Relaxed crystal structures

Na3ScCl6 (P21/c), relaxed in r2SCAN+rVV10:
{"group": "P2_1/c", "cell": {"a": 6.575, "b": 7.106, "c": 11.738, "beta": 123.51}, "sites": [["Na", "2a", 0, 0, 0], ["Na", "4e", 0.2117, 0.0903, 0.7466], ["Sc", "2d", 0.5, 0, 0.5], ["Cl", "4e", 0.1256, 0.1761, 0.4342], ["Cl", "4e", 0.2629, 0.7008, 0.4265], ["Cl", "4e", 0.4044, 0.0519, 0.2646]]}

K3ScCl6 (P21/c), relaxed in r2SCAN+rVV10:
{"group": "P2_1/c", "cell": {"a": 7.114, "b": 7.721, "c": 12.443, "beta": 123.83}, "sites": [["K", "2a", 0, 0, 0], ["K", "4e", 0.2178, 0.0825, 0.7495], ["Sc", "2d", 0.5, 0, 0.5], ["Cl", "4e", 0.1597, 0.1679, 0.4476], ["Cl", "4e", 0.2768, 0.7241, 0.4339], ["Cl", "4e", 0.3956, 0.0434, 0.2752]]}

Cs2LiScCl6 (P-3m1), relaxed in r2SCAN+rVV10:
{"group": "P-3m1", "cell": {"a": 7.197, "c": 6.101}, "sites": [["Cs", "2d", "1/3", "2/3", 0.257], ["Sc", "1a", 0, 0, 0], ["Li", "1b", 0, 0, 0.5], ["Cl", "6i", 0.8401, 0.1599, 0.2427]]}

Cs2KScCl6 (P21/c), no spin, relaxed in r2SCAN+rVV10:
{"group": "P2_1/c", "cell": {"a": 7.667, "b": 7.598, "c": 13.258, "beta": 125.31}, "sites": [["K", "2a", 0, 0, 0], ["Cs", "4e", 0.249, 0.0125, 0.7501], ["Sc", "2d", 0.5, 0, 0.5], ["Cl", "4e", 0.2347, 0.2084, 0.4826], ["Cl", "4e", 0.2798, 0.7491, 0.486], ["Cl", "4e", 0.3027, -0.0017, 0.2716]]}

Cs2NaScCl6 (R-3m), relaxed in r2SCAN+rVV10:
{"group": "R-3m", "cell": {"a": 7.339, "c": 36.967}, "sites": [["Cs", "6c", 0, 0, 0.1261], ["Cs", "6c", 0, 0, 0.2888], ["Na", "6c", 0, 0, 0.4108], ["Sc", "3a", 0, 0, 0], ["Sc", "3b", 0, 0, 0.5], ["Cl", "18h", 0.1601, 0.8399, 0.4608], ["Cl", "18h", 0.1747, 0.8253, 0.6279]]}

Cs3Sc2Cl9 (P-3m1), relaxed in r2SCAN+rVV10:
{"group": "P-3m1", "cell": {"a": 7.214, "c": 9.003}, "sites": [["Cs", "1a", 0, 0, 0], ["Cs", "2d", "1/3", "2/3", 0.652], ["Sc", "2d", "1/3", "2/3", 0.1779], ["Cl", "3e", 0.5, 0, 0], ["Cl", "6i", 0.1711, 0.8289, 0.3184]]}
